Relaxed surfaces of La2Ba2Bi3 (I213)

Miller indices refer to the conventional cell with roughly a = 10.1 Å. A slab's termination, or an adsorbate's site, needn't be the most stable one. Unless it was free, the lattice is the bulk crystal's, which may come from another functional.

A (211) slab (8 Ba, 12 Bi and 8 La atoms, net moment 3.9 μB), relaxed in RPBE with the first 10 atoms held:
28
Lattice="8.9878 0 0 0 14.677 0 0 0 24.0586" pbc="T T F"
Bi 6.636 12.842 10.505
Bi 2.352 9.173 10.801
La 8.57 7.339 11.834
Ba 4.045 0 11.922
Ba 1.049 12.107 12.137
La 5.574 9.985 12.181
Ba 2.844 3.669 12.771
La 7.244 3.669 12.771
Bi 5.348 6.55 13.227
Bi 0.644 1.046 13.375
Ba 7.231 5.142 7.892
La 2.848 2.238 8.426
Ba 8.874 10.892 8.53
Bi 2.084 13.752 8.784
Bi 6.507 8.446 9.02
La 4.322 11.126 8.97
Ba 3.91 6.278 9.95
Bi 5.533 2.807 10.025
Bi 0.714 4.182 9.988
La 8.524 0.892 10.246
La 2.402 8.407 14.061
Bi 8.33 9.931 14.177
Bi 0.622 5.628 14.507
Bi 3.78 11.786 14.548
Ba 7.023 13.389 14.584
Bi 5.226 1.811 14.831
La 2.787 14.663 15.56
Ba 7.105 7.341 15.963

A (211) slab (8 Ba, 12 Bi and 8 La atoms, net moment 3.8 μB), relaxed in RPBE with the first 16 atoms held:
28
Lattice="8.9878 0 0 0 14.677 0 0 0 24.0586" pbc="T T F"
Ba 7.231 5.142 6.642
La 2.848 2.238 7.176
Ba 8.874 10.892 7.28
Bi 2.084 13.752 7.534
La 4.322 11.126 7.72
Bi 6.507 8.446 7.77
Bi 0.714 4.182 8.738
Ba 3.91 6.278 8.7
Bi 5.533 2.807 8.775
La 8.524 0.892 8.996
Bi 6.636 12.842 9.255
Bi 2.352 9.173 9.551
La 8.57 7.339 10.584
Ba 4.045 0 10.672
La 5.574 9.985 10.931
Ba 1.049 12.107 10.887
La 7.187 3.675 11.819
Ba 2.776 3.759 11.83
Bi 5.203 6.568 11.927
Bi 0.581 0.855 12.162
La 2.314 8.394 12.824
Bi 8.295 9.935 12.916
Bi 3.758 11.708 13.319
Bi 0.424 5.66 13.418
Ba 6.965 13.318 13.403
Bi 5.162 1.753 13.708
La 2.735 14.546 14.358
Ba 6.873 7.465 14.711

A (211) slab with N added as an adsorbate (8 Ba, 12 Bi, 8 La and 1 N atoms, net moment 0.8 μB), relaxed in RPBE with the first 16 atoms held:
29
Lattice="8.9878 0 0 0 14.677 0 0 0 24.0586" pbc="T T F"
Ba 7.105 7.341 6.846
La 2.787 14.663 7.249
Bi 5.226 1.811 7.977
Ba 7.023 13.389 8.225
Bi 0.622 5.628 8.301
Bi 3.78 11.786 8.261
Bi 8.33 9.931 8.632
La 2.402 8.407 8.747
Bi 0.644 1.046 9.434
Bi 5.348 6.55 9.582
Ba 2.844 3.669 10.037
La 7.244 3.669 10.037
La 5.574 9.985 10.628
Ba 1.049 12.107 10.672
Ba 4.045 0 10.887
La 8.57 7.339 10.975
Bi 2.342 9.18 12.031
Bi 6.682 12.681 12.195
Bi 0.753 4.665 12.556
Bi 5.33 2.812 12.768
Ba 4.05 6.261 12.89
La 8.328 0.849 12.957
Bi 6.513 8.498 13.758
La 4.34 11.079 13.872
Bi 2.178 13.593 13.883
Ba 8.889 10.862 14.314
La 2.166 2.208 14.598
N 0.049 2.003 14.73
Ba 7.599 4.105 15.052

A (211) slab (8 Ba, 12 Bi and 8 La atoms, net moment 3.8 μB), relaxed in RPBE with the first 16 atoms held:
28
Lattice="8.9878 0 0 0 14.677 0 0 0 24.0586" pbc="T T F"
Ba 7.105 7.341 6.846
La 2.787 14.663 7.249
Bi 5.226 1.811 7.977
Ba 7.023 13.389 8.225
Bi 0.622 5.628 8.301
Bi 3.78 11.786 8.261
Bi 8.33 9.931 8.632
La 2.402 8.407 8.747
Bi 0.644 1.046 9.434
Bi 5.348 6.55 9.582
Ba 2.844 3.669 10.037
La 7.244 3.669 10.037
La 5.574 9.985 10.628
Ba 1.049 12.107 10.672
Ba 4.045 0 10.887
La 8.57 7.339 10.975
Bi 2.271 9.216 12.094
Bi 6.772 12.774 12.183
La 8.529 0.892 12.564
Bi 5.543 2.807 12.779
Bi 0.72 4.191 12.821
Ba 3.899 6.322 12.85
Bi 6.502 8.471 13.788
La 4.356 11.187 13.799
Bi 2.101 13.776 14.04
Ba 8.897 10.896 14.322
La 2.864 2.263 14.382
Ba 7.227 5.161 14.9
